Relaxed structures from a DFT study of CH3F adsorbed on Mo(110)

They can include metastable forms and reference structures, such as a clean host or a free molecule. Learned potentials proposed many of the starting structures, and made any amorphous part.

A slab (CFH3Mo64), relaxed in rev-vdW-DF2 with the first 32 atoms held:
69
Lattice="10.9074 0 0 -3.6358 10.2836 0 0 0 25" pbc="T T F"
Mo 0 0 6
Mo 2.727 0 6
Mo 5.454 0 6
Mo 8.181 0 6
Mo -0.909 2.571 6
Mo 1.818 2.571 6
Mo 4.545 2.571 6
Mo 7.272 2.571 6
Mo -1.818 5.142 6
Mo 0.909 5.142 6
Mo 3.636 5.142 6
Mo 6.363 5.142 6
Mo -2.727 7.713 6
Mo 0 7.713 6
Mo 2.727 7.713 6
Mo 5.454 7.713 6
Mo 0.909 1.285 8.226
Mo 3.636 1.285 8.226
Mo 6.363 1.285 8.226
Mo 9.089 1.285 8.226
Mo 0 3.856 8.226
Mo 2.727 3.856 8.226
Mo 5.454 3.856 8.226
Mo 8.181 3.856 8.226
Mo -0.909 6.427 8.226
Mo 1.818 6.427 8.226
Mo 4.545 6.427 8.226
Mo 7.272 6.427 8.226
Mo -1.818 8.998 8.226
Mo 0.909 8.998 8.226
Mo 3.636 8.998 8.226
Mo 6.363 8.998 8.226
Mo 0 0 10.463
Mo 2.727 0 10.463
Mo 5.454 0 10.463
Mo 8.181 0 10.463
Mo -0.908 2.571 10.463
Mo 1.818 2.571 10.463
Mo 4.544 2.571 10.463
Mo 7.271 2.571 10.462
Mo -1.818 5.142 10.463
Mo 0.909 5.142 10.463
Mo 3.636 5.142 10.463
Mo 6.362 5.142 10.463
Mo -2.727 7.713 10.463
Mo 0 7.713 10.464
Mo 2.727 7.713 10.464
Mo 5.454 7.713 10.463
Mo 0.909 1.286 12.599
Mo 3.635 1.286 12.598
Mo 6.362 1.286 12.598
Mo 9.092 1.286 12.596
Mo 0 3.856 12.599
Mo 2.727 3.856 12.599
Mo 5.453 3.858 12.597
Mo 8.181 3.857 12.596
Mo -0.909 6.427 12.598
Mo 1.818 6.428 12.598
Mo 4.545 6.427 12.599
Mo 7.271 6.427 12.599
Mo -1.818 8.998 12.598
Mo 0.909 8.998 12.598
Mo 3.637 8.997 12.597
Mo 6.362 8.999 12.599
H 6.402 1.422 15.639
H 8.097 1.87 16.063
H 6.787 3.109 16.145
C 7.035 2.047 16.293
F 6.791 1.7 17.62

A slab (CFH3Mo64), relaxed in rev-vdW-DF2 with the first 32 atoms held:
69
Lattice="10.9074 0 0 -3.6358 10.2836 0 0 0 25" pbc="T T F"
Mo 0 0 6
Mo 2.727 0 6
Mo 5.454 0 6
Mo 8.181 0 6
Mo -0.909 2.571 6
Mo 1.818 2.571 6
Mo 4.545 2.571 6
Mo 7.272 2.571 6
Mo -1.818 5.142 6
Mo 0.909 5.142 6
Mo 3.636 5.142 6
Mo 6.363 5.142 6
Mo -2.727 7.713 6
Mo 0 7.713 6
Mo 2.727 7.713 6
Mo 5.454 7.713 6
Mo 0.909 1.285 8.226
Mo 3.636 1.285 8.226
Mo 6.363 1.285 8.226
Mo 9.089 1.285 8.226
Mo 0 3.856 8.226
Mo 2.727 3.856 8.226
Mo 5.454 3.856 8.226
Mo 8.181 3.856 8.226
Mo -0.909 6.427 8.226
Mo 1.818 6.427 8.226
Mo 4.545 6.427 8.226
Mo 7.272 6.427 8.226
Mo -1.818 8.998 8.226
Mo 0.909 8.998 8.226
Mo 3.636 8.998 8.226
Mo 6.363 8.998 8.226
Mo -0.001 0.001 10.462
Mo 2.729 0.003 10.465
Mo 8.18 0.001 10.461
Mo -0.909 2.57 10.46
Mo 1.816 2.571 10.462
Mo 4.547 2.574 10.467
Mo 7.264 2.575 10.466
Mo -1.815 5.142 10.46
Mo 0.91 5.142 10.46
Mo 3.643 5.136 10.467
Mo 6.36 5.139 10.465
Mo 0.001 7.713 10.462
Mo 2.726 7.712 10.46
Mo 5.453 7.715 10.462
Mo 8.179 7.71 10.465
Mo 1.818 10.282 10.462
Mo 0.903 1.285 12.599
Mo 3.627 1.273 12.594
Mo 6.362 1.273 12.585
Mo 9.092 1.285 12.602
Mo 0 3.855 12.601
Mo 2.715 3.851 12.585
Mo 8.191 3.864 12.579
Mo -0.905 6.425 12.6
Mo 1.816 6.429 12.601
Mo 4.549 6.439 12.582
Mo 7.278 6.439 12.595
Mo -1.819 8.996 12.601
Mo 0.91 8.993 12.599
Mo 3.635 8.998 12.601
Mo 6.36 9.002 12.601
Mo 5.455 3.858 12.667
F 5.363 3.754 15.085
H 7.238 4.11 15.829
H 6.103 5.52 15.814
C 6.209 4.446 16.01
H 5.857 4.172 17.011

A slab (CFH3Mo64), relaxed in rev-vdW-DF2 with the first 32 atoms held:
69
Lattice="10.9074 0 0 -3.6358 10.2836 0 0 0 25" pbc="T T F"
Mo 0 0 6
Mo 2.727 0 6
Mo 5.454 0 6
Mo 8.181 0 6
Mo -0.909 2.571 6
Mo 1.818 2.571 6
Mo 4.545 2.571 6
Mo 7.272 2.571 6
Mo -1.818 5.142 6
Mo 0.909 5.142 6
Mo 3.636 5.142 6
Mo 6.363 5.142 6
Mo -2.727 7.713 6
Mo 0 7.713 6
Mo 2.727 7.713 6
Mo 5.454 7.713 6
Mo 0.909 1.285 8.226
Mo 3.636 1.285 8.226
Mo 6.363 1.285 8.226
Mo 9.089 1.285 8.226
Mo 0 3.856 8.226
Mo 2.727 3.856 8.226
Mo 5.454 3.856 8.226
Mo 8.181 3.856 8.226
Mo -0.909 6.427 8.226
Mo 1.818 6.427 8.226
Mo 4.545 6.427 8.226
Mo 7.272 6.427 8.226
Mo -1.818 8.998 8.226
Mo 0.909 8.998 8.226
Mo 3.636 8.998 8.226
Mo 6.363 8.998 8.226
Mo 5.457 0.001 10.46
Mo 8.182 0 10.46
Mo -0.91 2.57 10.46
Mo 1.817 2.573 10.462
Mo 4.543 2.569 10.465
Mo 7.273 2.571 10.462
Mo -1.818 5.14 10.462
Mo 0.909 5.143 10.461
Mo 3.635 5.143 10.462
Mo 6.365 5.145 10.465
Mo -2.725 7.716 10.467
Mo -0.008 7.717 10.466
Mo 2.727 7.712 10.46
Mo 5.452 7.713 10.462
Mo -3.629 10.278 10.467
Mo -0.911 10.281 10.465
Mo 0.914 1.297 12.582
Mo 3.643 1.297 12.595
Mo 6.366 1.284 12.6
Mo 9.088 1.287 12.601
Mo -0.001 3.857 12.601
Mo 2.724 3.86 12.601
Mo 5.453 3.854 12.601
Mo 8.182 3.851 12.599
Mo -0.909 6.415 12.585
Mo 1.82 6.427 12.602
Mo 4.539 6.427 12.599
Mo 7.263 6.415 12.594
Mo 0.92 9.006 12.579
Mo 3.636 8.997 12.601
Mo 6.351 8.993 12.585
Mo -1.817 9 12.667
F -1.896 8.898 15.085
H 2.521 0.367 15.802
H -0.009 9.217 15.815
C -1.03 9.575 16.001
H -1.38 9.311 17.005

A slab (CFH3Mo64), relaxed in rev-vdW-DF2 with the first 32 atoms held:
69
Lattice="10.9074 0 0 -3.6358 10.2836 0 0 0 25" pbc="T T F"
Mo 0 0 6
Mo 2.727 0 6
Mo 5.454 0 6
Mo 8.181 0 6
Mo -0.909 2.571 6
Mo 1.818 2.571 6
Mo 4.545 2.571 6
Mo 7.272 2.571 6
Mo -1.818 5.142 6
Mo 0.909 5.142 6
Mo 3.636 5.142 6
Mo 6.363 5.142 6
Mo -2.727 7.713 6
Mo 0 7.713 6
Mo 2.727 7.713 6
Mo 5.454 7.713 6
Mo 0.909 1.285 8.226
Mo 3.636 1.285 8.226
Mo 6.363 1.285 8.226
Mo 9.089 1.285 8.226
Mo 0 3.856 8.226
Mo 2.727 3.856 8.226
Mo 5.454 3.856 8.226
Mo 8.181 3.856 8.226
Mo -0.909 6.427 8.226
Mo 1.818 6.427 8.226
Mo 4.545 6.427 8.226
Mo 7.272 6.427 8.226
Mo -1.818 8.998 8.226
Mo 0.909 8.998 8.226
Mo 3.636 8.998 8.226
Mo 6.363 8.998 8.226
Mo 2.727 -0.001 10.46
Mo 5.452 0 10.462
Mo 8.183 0.003 10.467
Mo 10.9 0.004 10.466
Mo 1.821 2.572 10.46
Mo 4.546 2.571 10.46
Mo 7.279 2.565 10.467
Mo 9.996 2.568 10.465
Mo -1.819 5.144 10.462
Mo 0.907 5.139 10.464
Mo 3.637 5.142 10.462
Mo 6.362 5.141 10.46
Mo -2.727 7.713 10.461
Mo 0 7.714 10.462
Mo 2.729 7.716 10.465
Mo 5.454 7.711 10.462
Mo 0.92 1.293 12.579
Mo 3.636 1.285 12.601
Mo 6.351 1.28 12.585
Mo 0.007 3.868 12.595
Mo 2.73 3.854 12.6
Mo 5.452 3.858 12.601
Mo 8.186 3.867 12.583
Mo -0.912 6.431 12.601
Mo 1.817 6.425 12.601
Mo 4.546 6.422 12.599
Mo 7.271 6.428 12.601
Mo -1.816 8.998 12.602
Mo 0.903 8.998 12.599
Mo 3.628 8.986 12.594
Mo 6.363 8.985 12.584
Mo 9.091 1.287 12.667
F 9.01 1.183 15.086
H 0.024 1.311 15.784
H -0.951 2.837 15.835
C 9.95 1.753 16.002
H 9.597 1.492 17.006

A slab (CFH3Mo64), relaxed in rev-vdW-DF2 with the first 32 atoms held:
69
Lattice="10.9074 0 0 -3.6358 10.2836 0 0 0 25" pbc="T T F"
Mo 0 0 6
Mo 2.727 0 6
Mo 5.454 0 6
Mo 8.181 0 6
Mo -0.909 2.571 6
Mo 1.818 2.571 6
Mo 4.545 2.571 6
Mo 7.272 2.571 6
Mo -1.818 5.142 6
Mo 0.909 5.142 6
Mo 3.636 5.142 6
Mo 6.363 5.142 6
Mo -2.727 7.713 6
Mo 0 7.713 6
Mo 2.727 7.713 6
Mo 5.454 7.713 6
Mo 0.909 1.285 8.226
Mo 3.636 1.285 8.226
Mo 6.363 1.285 8.226
Mo 9.089 1.285 8.226
Mo 0 3.856 8.226
Mo 2.727 3.856 8.226
Mo 5.454 3.856 8.226
Mo 8.181 3.856 8.226
Mo -0.909 6.427 8.226
Mo 1.818 6.427 8.226
Mo 4.545 6.427 8.226
Mo 7.272 6.427 8.226
Mo -1.818 8.998 8.226
Mo 0.909 8.998 8.226
Mo 3.636 8.998 8.226
Mo 6.363 8.998 8.226
Mo 0 0 10.463
Mo 2.727 0 10.462
Mo 5.454 0 10.463
Mo 8.18 0 10.463
Mo -0.91 2.571 10.463
Mo 1.817 2.571 10.463
Mo 4.545 2.571 10.463
Mo 7.272 2.571 10.463
Mo -1.818 5.142 10.463
Mo 0.909 5.142 10.463
Mo 3.636 5.142 10.464
Mo 6.363 5.142 10.463
Mo -2.727 7.712 10.463
Mo 0 7.712 10.463
Mo 2.727 7.713 10.463
Mo 5.454 7.713 10.464
Mo 0.907 1.287 12.596
Mo 3.637 1.285 12.595
Mo 6.363 1.285 12.599
Mo 9.089 1.285 12.599
Mo 0 3.857 12.599
Mo 2.726 3.856 12.598
Mo 5.453 3.856 12.598
Mo 8.18 3.857 12.598
Mo -0.909 6.427 12.599
Mo 1.818 6.428 12.598
Mo 4.545 6.427 12.598
Mo 7.272 6.428 12.598
Mo -1.817 8.997 12.595
Mo 0.909 8.998 12.598
Mo 3.635 8.998 12.598
Mo 6.363 8.999 12.598
H 1.394 1.003 15.823
H 3.149 0.645 16.038
H -1.679 9.577 15.957
C 2.127 0.328 16.296
F 1.967 0.385 17.68
